Relaxed surfaces of CsScO2 (Pbca)

Miller indices refer to the conventional cell with roughly a = 6.2 Å, b = 12.4 Å, c = 17.6 Å. A slab's termination, or an adsorbate's site, needn't be the most stable one. Unless it was free, the lattice is the bulk crystal's, which may come from another functional.

A (113) slab (48 Cs, 96 O and 48 Sc atoms), relaxed in r2SCAN with the first 68 atoms held:
192
Lattice="13.7748 0 0 -5.5961 23.9732 0 0 0 28.4937" pbc="T T F"
O 4.631 14.333 12.231
Cs -2.299 18.371 12.179
Cs -0.427 3.19 12.325
O 6.417 7.228 12.273
Cs -1.984 9.026 12.523
Cs -4.903 21.053 12.479
O 7.517 12.965 12.644
Cs 10.113 14.872 12.648
O 5.332 22 12.563
O 5.994 18.818 12.693
O 2.961 19.823 12.665
Sc 6.378 23.651 12.913
Sc 10.43 5.557 13.002
O 1.242 10.513 13.036
Sc 7.518 17.582 12.961
Sc 8.76 11.49 13.097
O -1.987 21.403 13.194
O 2.748 4.457 13.298
O 9.45 7.256 13.279
Sc 4.782 20.252 13.318
O 0.337 16.312 13.437
O 10.818 1.19 13.455
Sc 9.067 2.111 13.521
Sc 6.155 14.136 13.48
O 9.348 4.06 13.718
Sc 7.63 7.933 13.67
O 7.699 9.917 13.667
Cs 3.489 16.85 13.789
O 12.181 5.675 13.917
O 6.937 15.914 13.858
Cs 4.783 10.651 13.976
Cs 2.105 22.597 14.019
O 8.88 18.483 14.083
Cs 6.197 4.441 14.236
Cs 2.126 13.351 14.257
O 7.621 23.282 14.411
Cs 3.54 7.14 14.518
Cs 0.621 19.168 14.474
O 1.385 1.877 14.636
O 9.916 12.117 14.577
Cs 4.834 0.941 14.705
O 0.624 7.875 14.827
Sc 0.693 9.859 14.824
O -1.026 13.732 14.775
Sc 2.167 3.655 15.014
Sc -0.745 15.681 14.973
O -2.496 16.601 15.039
O 7.985 1.48 15.056
O -1.128 10.535 15.215
O 5.574 13.334 15.196
Sc -2.056 21.513 15.176
O 4.713 20.361 15.299
Sc -0.437 6.301 15.397
Sc 0.804 0.209 15.533
O 7.08 7.278 15.458
Sc -2.108 12.235 15.492
Sc -3.652 18.114 15.58
Cs 11.984 2.92 15.846
O 0.806 4.827 15.85
O -0.235 21.942 15.829
O -3.268 22.947 15.8
O -2.606 19.765 15.93
Cs 10.306 8.766 15.971
Cs 7.629 20.711 16.015
O 1.905 10.564 16.22
Cs 8.75 14.602 16.168
O 3.691 3.459 16.263
Cs 5.025 23.394 16.315
Cs 1.43 13.135 8.317
Cs 0.812 22.103 8.376
Cs 3.795 1.223 8.642
O -3.577 17.314 8.579
Cs 3.896 17.316 8.741
Cs -0.727 18.426 8.726
O -4.817 23.37 8.699
O 6.83 17.828 8.906
Sc -0.97 9.613 9.035
O -1.905 11.298 8.967
O 13.011 2.385 9.096
Sc 0.581 3.668 9.069
O 3.848 14.297 9.109
Sc -3.854 21.802 9.084
O 5.594 23.766 9.106
Cs 9.74 2.13 9.186
O 6.497 0.896 9.266
O -0.232 5.419 9.341
O 11.696 8.041 9.296
Sc 8.572 18.235 9.422
O 2.715 20.207 9.395
Cs 5.802 20.635 9.395
Sc 12.938 0.361 9.498
Sc 11.786 6.124 9.562
O 5.957 8.392 9.555
O 9.979 14 9.661
O 8.994 20.213 9.652
Cs 5.579 11.123 9.764
Sc 10.301 12.135 9.77
Cs 6.708 15.031 9.775
Sc -3.316 15.963 9.867
O -2.194 22.236 9.969
O 0.531 9.66 10.137
O 1.997 3.303 10.289
Cs 8.559 8.369 10.324
Cs 7.072 4.693 10.582
O -1.489 16.049 10.627
O 2.983 11.807 10.743
O 1.394 17.563 10.663
Cs 3.411 22.924 10.663
O 4.193 5.694 10.761
Sc 4.957 7.566 10.938
Sc 3.298 13.806 10.855
O 10.744 5.476 10.986
Sc 1.908 19.495 10.966
O 0.101 20.355 11.04
Sc 6.293 1.222 11.141
O 8.922 17.032 11.115
O 1.393 14.401 11.163
Sc 2.142 10.163 11.332
O 9.886 11.229 11.396
O 13.204 0.217 11.465
O 4.906 2.671 11.504
Sc 3.494 4.04 11.478
Sc 0.419 16.079 11.457
Sc -0.971 21.886 11.576
Cs 1.237 6.744 11.672
O 3.496 8.781 11.658
O 8.047 1.848 11.853
Cs -0.615 12.549 11.924
Cs 2.224 0.557 12.028
O 0.08 23.496 11.995
Cs 6.098 17.234 16.466
O 2.646 18.269 16.498
Cs 8.938 5.242 16.57
O 0.275 15.944 16.641
O 4.827 9.011 16.836
Cs 7.085 11.047 16.822
Sc 3.697 19.879 16.917
Sc 7.903 1.713 17.037
Sc 4.828 13.752 17.015
O 3.416 15.12 16.99
O 8.893 17.575 17.029
O 12.211 6.563 17.097
Sc 6.181 7.628 17.162
O 6.93 3.39 17.331
O 13.175 0.76 17.378
Sc 2.03 16.57 17.353
O -2.422 12.315 17.508
O 2.625 21.409 17.453
Sc 0.818 22.27 17.528
Sc 5.025 3.985 17.639
Sc 3.366 10.226 17.556
O 4.129 12.098 17.732
O 6.928 0.229 17.831
O 5.34 5.985 17.75
Cs -0.685 18.841 17.831
O 9.811 1.742 17.867
Cs 1.25 13.098 17.911
Cs -0.236 9.423 18.169
O 6.325 14.489 18.204
O 7.791 8.131 18.357
O 4.92 19.529 18.524
Sc 11.638 1.829 18.626
Cs 1.614 2.761 18.719
Sc 11.796 5.657 18.724
Cs 2.744 6.669 18.73
O 12.119 3.791 18.832
O 7.507 21.551 18.842
O 2.365 9.4 18.939
Sc 10.311 11.668 18.931
Sc 9.16 17.431 18.996
Cs -3.076 21.13 19.099
O 0.011 21.557 19.099
Sc 7.929 23.53 19.072
O 10.401 9.751 19.198
O 8.555 12.373 19.152
O 1.825 16.896 19.227
Cs -1.418 15.661 19.307
O 4.474 3.494 19.385
Sc 7.741 14.123 19.425
O 9.086 15.407 19.398
O -2.868 17.999 19.388
Sc 6.58 19.962 19.41
O 10.227 6.494 19.527
Sc 9.292 8.178 19.459
O -4.104 23.936 19.587
Cs 4.427 0.475 19.753
O 7.543 18.395 19.794
Cs 3.454 23.339 19.768
O 11.9 0.478 19.915
Cs 4.527 16.568 19.852
Cs 1.914 19.662 20.118
Cs 6.893 4.657 20.177
